Relaxed structures: SrHgPBr

In SrHgPBr, one P atom in 8 was replaced by Si, Se or Sb. All runs used one cell of 32 atoms, in which the atoms and the lattice relaxed.

SrHgPBr (Pmm2), relaxed in PBE:
{"group": "Pmm2", "cell": {"a": 4.538, "b": 6.099, "c": 4.615}, "sites": [["Br", "1c", 0.5, 0, 0.8203], ["Hg", "1d", 0.5, 0.5, 0.2142], ["P", "1b", 0, 0.5, 0.4123], ["Sr", "1a", 0, 0, 0.317]]}

Si substituting for P in SrHgPBr (Pmm2), 1 in 8, spin-polarized, relaxed in PBE:
{"group": "Fmm2", "cell": {"a": 12.17, "b": 18.434, "c": 17.916}, "sites": [["Br", "16e", 0.2301, 0.127, 0.2047], ["Br", "16e", 0.2431, 0.1215, 0.9513], ["Hg", "8c", 0, 0.1244, 0.5832], ["Hg", "8c", 0, 0.1258, 0.327], ["Hg", "8c", 0, 0.1267, 0.0531], ["Hg", "8c", 0, 0.1411, 0.7767], ["P", "4a", 0, 0, 0.0974], ["P", "4a", 0, 0, 0.3715], ["P", "4a", 0, 0, 0.7598], ["P", "8c", 0, 0.2468, 0.8656], ["P", "8c", 0, 0.2471, 0.1131], ["Si", "4a", 0, 0, 0.6314], ["Sr", "8b", 0.25, 0.25, 0.0773], ["Sr", "8b", 0.25, 0.25, 0.3285], ["Sr", "8d", 0.2461, 0, 0.0757], ["Sr", "8d", 0.2466, 0, 0.3216]]}

Se substituting for P in SrHgPBr (Pmm2), 1 in 8, spin-polarized, relaxed in PBE:
{"group": "Fmm2", "cell": {"a": 12.147, "b": 18.361, "c": 18.296}, "sites": [["Br", "16e", 0.236, 0.1221, 0.7059], ["Br", "16e", 0.2401, 0.1271, 0.9569], ["Hg", "8c", 0, 0.124, 0.0695], ["Hg", "8c", 0, 0.125, 0.2957], ["Hg", "8c", 0, 0.1265, 0.8163], ["Hg", "8c", 0, 0.1468, 0.528], ["P", "4a", 0, 0, 0.1142], ["P", "4a", 0, 0, 0.3445], ["P", "4a", 0, 0, 0.8618], ["P", "8c", 0, 0.2448, 0.3574], ["P", "8c", 0, 0.248, 0.1148], ["Se", "4a", 0, 0, 0.5412], ["Sr", "8b", 0.25, 0.25, 0.0829], ["Sr", "8b", 0.25, 0.25, 0.3303], ["Sr", "8d", 0.2495, 0, 0.0799], ["Sr", "8d", 0.2497, 0, 0.8327]]}

Sb substituting for P in SrHgPBr (Pmm2), 1 in 8, relaxed in PBE:
{"group": "Fmm2", "cell": {"a": 12.297, "b": 18.338, "c": 18.347}, "sites": [["Br", "16e", 0.2479, 0.1249, 0.0458], ["Br", "16e", 0.2482, 0.1266, 0.7946], ["Hg", "8c", 0, 0.1228, 0.943], ["Hg", "8c", 0, 0.1249, 0.6959], ["Hg", "8c", 0, 0.1253, 0.1952], ["Hg", "8c", 0, 0.1306, 0.4533], ["P", "4a", 0, 0, 0.1463], ["P", "4a", 0, 0, 0.6467], ["P", "4a", 0, 0, 0.891], ["P", "8c", 0, 0.2472, 0.899], ["P", "8c", 0, 0.2497, 0.6467], ["Sb", "4a", 0, 0, 0.3825], ["Sr", "8b", 0.25, 0.25, 0.1705], ["Sr", "8b", 0.25, 0.25, 0.4197], ["Sr", "8d", 0.2383, 0, 0.9253], ["Sr", "8d", 0.2498, 0, 0.6735]]}
